Relaxed structures from a DFT study of XeF2 adsorbed on fluorinated rutile TiO2(110), with 5.2 terminal F and 5.2 bridging F per nm²

They can include metastable forms and reference structures, such as a clean host or a free molecule. Learned potentials proposed many of the starting structures, and made any amorphous part.

A slab (F14H12O72Ti36Xe), relaxed in r2SCAN+rVV10 with the first 54 atoms held:
135
Lattice="10.9719 0 0 3.3121 10.4601 0 0 0 32" pbc="T T F"
H 0.694 0.504 5
H 3.074 2.247 5
H 5.455 3.991 5
H 7.835 5.734 5
H 10.216 7.477 5
H 12.597 9.221 5
H 6.2 1.511 5.433
O 2.484 1.582 5.391
O 4.865 3.325 5.391
H 8.581 3.255 5.433
H 10.962 4.998 5.433
O 7.245 5.068 5.391
H 2.371 6.741 5.433
O 9.626 6.812 5.391
H 4.751 8.485 5.433
O 12.007 8.555 5.391
H 7.132 10.228 5.433
O 3.415 10.299 5.391
O 6.676 0.872 6.001
O 9.057 2.615 6.001
O 11.438 4.358 6.001
O 2.846 6.102 6.001
O 5.227 7.845 6.001
O 7.608 9.588 6.001
Ti 0 0 7.27
Ti 5.486 0 7.27
O 9.032 0.152 7.27
O 4.321 1.591 7.27
Ti 2.381 1.743 7.27
Ti 7.867 1.743 7.27
O 11.413 1.895 7.27
O 6.701 3.335 7.27
Ti 4.761 3.487 7.27
Ti 10.247 3.487 7.27
O 2.821 3.639 7.27
O 9.082 5.078 7.27
Ti 1.656 5.23 7.27
Ti 7.142 5.23 7.27
O 5.202 5.382 7.27
O 11.463 6.821 7.27
Ti 4.037 6.973 7.27
Ti 9.523 6.973 7.27
O 7.583 7.125 7.27
O 2.871 8.565 7.27
Ti 6.417 8.717 7.27
Ti 11.903 8.717 7.27
O 9.963 8.869 7.27
O 5.252 10.308 7.27
O 6.676 0.872 8.538
O 9.057 2.615 8.538
O 11.438 4.358 8.538
O 2.846 6.102 8.538
O 5.227 7.845 8.538
O 7.608 9.588 8.538
O 2.406 1.734 9.28
O 4.786 3.476 9.281
O 7.167 5.219 9.28
O 9.547 6.963 9.28
O 11.929 8.707 9.28
O 3.338 10.45 9.28
O 8.619 0.722 10.525
Ti 6.68 0.852 10.499
O 4.761 0.998 10.545
O 11.001 2.467 10.53
Ti 9.06 2.594 10.496
O 7.141 2.741 10.544
O 2.409 4.208 10.527
Ti 11.443 4.34 10.504
O 9.522 4.484 10.549
O 4.788 5.952 10.529
Ti 2.848 6.08 10.504
O 11.902 6.228 10.542
O 7.171 7.696 10.525
Ti 5.23 7.825 10.496
O 3.311 7.971 10.549
O 9.551 9.439 10.527
Ti 7.611 9.567 10.499
O 5.692 9.715 10.544
Ti 1.158 0.825 10.572
Ti 3.542 2.568 10.568
Ti 5.923 4.314 10.573
Ti 8.303 6.056 10.572
Ti 10.682 7.8 10.573
Ti 13.062 9.541 10.573
O 0.01 -0.001 11.819
O 2.394 1.74 11.823
O 4.774 3.482 11.823
O 7.151 5.228 11.819
O 9.536 6.969 11.821
O 11.915 8.711 11.821
O 6.699 0.853 12.519
O 9.075 2.591 12.515
O 11.47 4.348 12.526
O 2.855 6.074 12.526
O 5.253 7.827 12.515
O 7.627 9.567 12.519
Ti 5.451 0.055 13.703
Ti 7.833 1.8 13.716
Ti 10.214 3.544 13.692
Ti 4 7.027 13.692
Ti 6.381 8.772 13.715
O 9.03 0.166 13.81
O 4.359 1.551 13.754
O 11.415 1.911 13.808
O 6.744 3.297 13.758
O 2.821 3.65 13.831
O 9.114 5.04 13.757
Ti 12.594 5.285 13.76
O 5.197 5.392 13.809
O 11.501 6.781 13.78
O 7.58 7.139 13.81
O 2.909 8.531 13.758
O 9.962 8.881 13.808
O 5.286 10.264 13.756
Ti 10.946 0.042 13.9
Ti 2.355 1.786 13.891
Ti 4.737 3.53 13.893
Ti 7.119 5.273 13.9
Ti 9.496 7.017 13.903
Ti 11.879 8.761 13.903
F 6.684 0.868 15.017
F 9.071 2.611 15.012
F 11.415 4.354 15.017
F 2.866 6.129 15.017
F 5.236 7.838 15.012
F 7.618 9.586 15.017
F 2.454 1.626 15.645
F 4.862 3.388 15.647
F 7.191 5.167 15.652
F 9.569 6.912 15.654
F 11.959 8.663 15.654
F 3.369 10.403 15.652
F 2.381 4.25 16.915
Xe 3.144 3.178 18.432
F 3.888 2.131 19.949

A slab (F14H12O72Ti36Xe), relaxed in r2SCAN+rVV10 with the first 54 atoms held:
135
Lattice="10.9719 0 0 3.3121 10.4601 0 0 0 32" pbc="T T F"
H 0.694 0.504 5
H 3.074 2.247 5
H 5.455 3.991 5
H 7.835 5.734 5
H 10.216 7.477 5
H 12.597 9.221 5
H 6.2 1.511 5.433
O 2.484 1.582 5.391
O 4.865 3.325 5.391
H 8.581 3.255 5.433
H 10.962 4.998 5.433
O 7.245 5.068 5.391
H 2.371 6.741 5.433
O 9.626 6.812 5.391
H 4.751 8.485 5.433
O 12.007 8.555 5.391
H 7.132 10.228 5.433
O 3.415 10.299 5.391
O 6.676 0.872 6.001
O 9.057 2.615 6.001
O 11.438 4.358 6.001
O 2.846 6.102 6.001
O 5.227 7.845 6.001
O 7.608 9.588 6.001
Ti 0 0 7.27
Ti 5.486 0 7.27
O 9.032 0.152 7.27
O 4.321 1.591 7.27
Ti 2.381 1.743 7.27
Ti 7.867 1.743 7.27
O 11.413 1.895 7.27
O 6.701 3.335 7.27
Ti 4.761 3.487 7.27
Ti 10.247 3.487 7.27
O 2.821 3.639 7.27
O 9.082 5.078 7.27
Ti 1.656 5.23 7.27
Ti 7.142 5.23 7.27
O 5.202 5.382 7.27
O 11.463 6.821 7.27
Ti 4.037 6.973 7.27
Ti 9.523 6.973 7.27
O 7.583 7.125 7.27
O 2.871 8.565 7.27
Ti 6.417 8.717 7.27
Ti 11.903 8.717 7.27
O 9.963 8.869 7.27
O 5.252 10.308 7.27
O 6.676 0.872 8.538
O 9.057 2.615 8.538
O 11.438 4.358 8.538
O 2.846 6.102 8.538
O 5.227 7.845 8.538
O 7.608 9.588 8.538
O 2.405 1.736 9.279
O 4.784 3.479 9.28
O 7.166 5.223 9.28
O 9.545 6.966 9.28
O 11.926 8.709 9.279
O 3.336 10.453 9.28
O 8.618 0.723 10.53
Ti 6.679 0.856 10.505
O 4.76 1 10.544
O 10.998 2.467 10.536
Ti 9.056 2.593 10.505
O 7.14 2.744 10.537
O 2.408 4.21 10.531
Ti 11.438 4.341 10.495
O 9.52 4.485 10.544
O 4.788 5.954 10.531
Ti 2.846 6.083 10.499
O 11.901 6.23 10.539
O 7.169 7.697 10.53
Ti 5.229 7.826 10.499
O 3.31 7.973 10.541
O 9.55 9.442 10.536
Ti 7.607 9.571 10.495
O 5.691 9.716 10.539
Ti 1.156 0.826 10.575
Ti 3.536 2.57 10.57
Ti 5.918 4.314 10.57
Ti 8.301 6.057 10.571
Ti 10.679 7.803 10.573
Ti 13.062 9.542 10.572
O 2.396 1.736 11.819
O 4.777 3.482 11.822
O 7.155 5.223 11.822
O 9.537 6.965 11.819
O 11.918 8.711 11.82
O 3.325 10.453 11.821
O 6.701 0.879 12.527
O 9.052 2.6 12.527
O 11.454 4.355 12.515
O 2.857 6.094 12.52
O 5.24 7.839 12.52
O 7.614 9.578 12.515
Ti 5.454 0.057 13.688
Ti 10.21 3.54 13.688
Ti 12.59 5.287 13.718
Ti 3.999 7.032 13.704
Ti 6.382 8.776 13.718
O 9.026 0.171 13.813
O 4.357 1.562 13.775
Ti 7.826 1.806 13.77
O 11.41 1.915 13.789
O 6.734 3.303 13.806
O 2.812 3.658 13.792
O 9.11 5.043 13.775
O 5.195 5.402 13.79
O 11.495 6.786 13.776
O 7.578 7.148 13.792
O 2.904 8.532 13.775
O 9.956 8.884 13.789
O 5.287 10.274 13.776
Ti 10.942 0.048 13.903
Ti 2.355 1.788 13.899
Ti 4.728 3.535 13.894
Ti 7.113 5.282 13.895
Ti 9.496 7.017 13.899
Ti 11.874 8.765 13.902
F 6.677 0.828 15.016
F 9.108 2.607 15.016
F 11.446 4.351 15.012
F 2.86 6.096 15.018
F 5.238 7.837 15.018
F 7.621 9.586 15.012
F 2.419 1.706 15.652
F 4.755 3.482 15.656
F 7.161 5.243 15.657
F 9.558 6.933 15.652
F 11.938 8.666 15.653
F 3.361 10.421 15.654
F 7.233 2.616 16.953
Xe 6.439 3.695 18.448
F 5.665 4.748 19.945

A slab (F14H12O72Ti36Xe), relaxed in r2SCAN+rVV10 with the first 54 atoms held:
135
Lattice="10.9719 0 0 3.3121 10.4601 0 0 0 32" pbc="T T F"
H 0.694 0.504 5
H 3.074 2.247 5
H 5.455 3.991 5
H 7.835 5.734 5
H 10.216 7.477 5
H 12.597 9.221 5
H 6.2 1.511 5.433
O 2.484 1.582 5.391
O 4.865 3.325 5.391
H 8.581 3.255 5.433
H 10.962 4.998 5.433
O 7.245 5.068 5.391
H 2.371 6.741 5.433
O 9.626 6.812 5.391
H 4.751 8.485 5.433
O 12.007 8.555 5.391
H 7.132 10.228 5.433
O 3.415 10.299 5.391
O 6.676 0.872 6.001
O 9.057 2.615 6.001
O 11.438 4.358 6.001
O 2.846 6.102 6.001
O 5.227 7.845 6.001
O 7.608 9.588 6.001
Ti 0 0 7.27
Ti 5.486 0 7.27
O 9.032 0.152 7.27
O 4.321 1.591 7.27
Ti 2.381 1.743 7.27
Ti 7.867 1.743 7.27
O 11.413 1.895 7.27
O 6.701 3.335 7.27
Ti 4.761 3.487 7.27
Ti 10.247 3.487 7.27
O 2.821 3.639 7.27
O 9.082 5.078 7.27
Ti 1.656 5.23 7.27
Ti 7.142 5.23 7.27
O 5.202 5.382 7.27
O 11.463 6.821 7.27
Ti 4.037 6.973 7.27
Ti 9.523 6.973 7.27
O 7.583 7.125 7.27
O 2.871 8.565 7.27
Ti 6.417 8.717 7.27
Ti 11.903 8.717 7.27
O 9.963 8.869 7.27
O 5.252 10.308 7.27
O 6.676 0.872 8.538
O 9.057 2.615 8.538
O 11.438 4.358 8.538
O 2.846 6.102 8.538
O 5.227 7.845 8.538
O 7.608 9.588 8.538
O 2.404 1.737 9.28
O 4.784 3.48 9.279
O 7.165 5.223 9.28
O 9.548 6.967 9.279
O 11.925 8.709 9.281
O 3.335 10.453 9.28
O 8.619 0.725 10.536
Ti 6.677 0.854 10.496
O 4.759 0.999 10.54
O 10.998 2.467 10.53
Ti 9.061 2.598 10.505
O 7.141 2.743 10.544
O 2.407 4.211 10.537
Ti 11.434 4.34 10.502
O 9.52 4.487 10.537
O 4.789 5.955 10.529
Ti 2.851 6.083 10.492
O 11.901 6.228 10.546
O 7.169 7.698 10.532
Ti 5.227 7.828 10.5
O 3.311 7.974 10.537
O 9.55 9.441 10.532
Ti 7.61 9.57 10.498
O 5.691 9.717 10.541
Ti 1.158 0.827 10.57
Ti 3.539 2.571 10.573
Ti 5.921 4.314 10.572
Ti 8.295 6.056 10.579
Ti 10.682 7.8 10.563
Ti 13.062 9.545 10.579
O 2.393 1.737 11.82
O 4.778 3.479 11.819
O 7.157 5.225 11.822
O 9.535 6.966 11.821
O 11.919 8.709 11.82
O 3.326 10.455 11.821
O 6.684 0.864 12.517
O 9.08 2.621 12.53
O 11.427 4.34 12.524
O 2.871 6.104 12.512
O 5.236 7.838 12.522
O 7.62 9.583 12.52
Ti 5.448 0.063 13.719
Ti 7.832 1.801 13.694
Ti 12.592 5.287 13.666
Ti 4.001 7.032 13.728
Ti 6.382 8.775 13.703
O 9.024 0.167 13.795
O 4.353 1.558 13.777
O 11.405 1.915 13.813
O 6.737 3.307 13.781
Ti 10.203 3.549 13.77
O 2.818 3.66 13.779
O 9.114 5.044 13.808
O 5.193 5.403 13.799
O 11.49 6.785 13.765
O 7.575 7.146 13.792
O 2.906 8.531 13.78
O 9.959 8.892 13.792
O 5.285 10.277 13.777
Ti 10.944 0.048 13.906
Ti 2.349 1.793 13.899
Ti 4.732 3.536 13.898
Ti 7.112 5.277 13.92
Ti 9.492 7.03 13.886
Ti 11.877 8.762 13.898
F 6.687 0.868 15.014
F 9.057 2.574 15.02
F 11.499 4.356 15.013
F 2.845 6.092 15.01
F 5.241 7.842 15.022
F 7.619 9.582 15.018
F 9.551 6.976 15.649
F 2.422 1.72 15.653
F 4.788 3.45 15.651
F 7.139 5.228 15.669
F 11.938 8.656 15.652
F 3.347 10.415 15.658
F 9.643 4.34 16.973
Xe 10.893 5.395 18.136
F 12.137 6.422 19.297

A slab (F14H12O72Ti36Xe), relaxed in r2SCAN+rVV10 with the first 54 atoms held:
135
Lattice="10.9719 0 0 3.3121 10.4601 0 0 0 32" pbc="T T F"
H 0.694 0.504 5
H 3.074 2.247 5
H 5.455 3.991 5
H 7.835 5.734 5
H 10.216 7.477 5
H 12.597 9.221 5
H 6.2 1.511 5.433
O 2.484 1.582 5.391
O 4.865 3.325 5.391
H 8.581 3.255 5.433
H 10.962 4.998 5.433
O 7.245 5.068 5.391
H 2.371 6.741 5.433
O 9.626 6.812 5.391
H 4.751 8.485 5.433
O 12.007 8.555 5.391
H 7.132 10.228 5.433
O 3.415 10.299 5.391
O 6.676 0.872 6.001
O 9.057 2.615 6.001
O 11.438 4.358 6.001
O 2.846 6.102 6.001
O 5.227 7.845 6.001
O 7.608 9.588 6.001
Ti 0 0 7.27
Ti 5.486 0 7.27
O 9.032 0.152 7.27
O 4.321 1.591 7.27
Ti 2.381 1.743 7.27
Ti 7.867 1.743 7.27
O 11.413 1.895 7.27
O 6.701 3.335 7.27
Ti 4.761 3.487 7.27
Ti 10.247 3.487 7.27
O 2.821 3.639 7.27
O 9.082 5.078 7.27
Ti 1.656 5.23 7.27
Ti 7.142 5.23 7.27
O 5.202 5.382 7.27
O 11.463 6.821 7.27
Ti 4.037 6.973 7.27
Ti 9.523 6.973 7.27
O 7.583 7.125 7.27
O 2.871 8.565 7.27
Ti 6.417 8.717 7.27
Ti 11.903 8.717 7.27
O 9.963 8.869 7.27
O 5.252 10.308 7.27
O 6.676 0.872 8.538
O 9.057 2.615 8.538
O 11.438 4.358 8.538
O 2.846 6.102 8.538
O 5.227 7.845 8.538
O 7.608 9.588 8.538
O 2.405 1.732 9.28
O 4.787 3.477 9.28
O 7.168 5.22 9.28
O 9.548 6.964 9.28
O 11.927 8.706 9.281
O 3.339 10.45 9.279
O 8.618 0.722 10.53
Ti 6.676 0.852 10.504
O 4.761 0.998 10.541
O 11.001 2.466 10.527
Ti 9.061 2.593 10.497
O 7.141 2.741 10.549
O 2.409 4.209 10.528
Ti 11.44 4.338 10.498
O 9.522 4.484 10.544
O 4.789 5.951 10.524
Ti 2.85 6.082 10.5
O 11.903 6.228 10.545
O 7.171 7.697 10.531
Ti 5.229 7.824 10.494
O 3.311 7.971 10.542
O 9.552 9.439 10.526
Ti 7.615 9.569 10.502
Ti 1.159 0.823 10.565
Ti 3.539 2.569 10.576
Ti 5.919 4.311 10.573
Ti 8.3 6.055 10.57
Ti 10.686 7.8 10.567
Ti 13.06 9.542 10.583
O 5.693 9.714 10.551
O 2.396 1.74 11.821
O 4.774 3.481 11.822
O 7.152 5.229 11.82
O 9.538 6.969 11.822
O 11.915 8.713 11.823
O 3.32 10.457 11.819
O 6.685 0.846 12.529
O 9.082 2.596 12.517
O 11.457 4.339 12.52
O 2.87 6.084 12.521
O 5.237 7.816 12.512
O 7.645 9.581 12.523
Ti 7.833 1.796 13.696
Ti 10.21 3.543 13.717
Ti 12.593 5.284 13.704
Ti 4.001 7.028 13.724
Ti 6.38 8.774 13.671
O 5.283 10.27 13.746
Ti 5.456 0.054 13.761
O 9.027 0.163 13.814
O 4.361 1.55 13.781
O 11.411 1.909 13.81
O 6.741 3.302 13.765
O 2.821 3.65 13.81
O 9.115 5.034 13.757
O 5.199 5.395 13.813
O 11.502 6.783 13.758
O 7.584 7.143 13.8
O 2.912 8.525 13.765
O 9.962 8.882 13.833
Ti 10.948 0.045 13.899
Ti 2.354 1.785 13.898
Ti 4.739 3.528 13.907
Ti 7.115 5.272 13.9
Ti 9.497 7.017 13.883
Ti 11.88 8.756 13.919
F 6.698 0.896 15.02
F 9.068 2.61 15.014
F 11.448 4.355 15.018
F 2.855 6.094 15.021
F 5.248 7.845 15.01
F 7.572 9.58 15.015
F 2.433 1.667 15.65
F 9.588 6.865 15.639
F 3.375 10.395 15.649
F 4.815 3.431 15.658
F 7.198 5.196 15.655
F 11.994 8.626 15.66
F 9.482 9.508 16.941
Xe 8.246 8.455 18.121
F 7.016 7.43 19.297
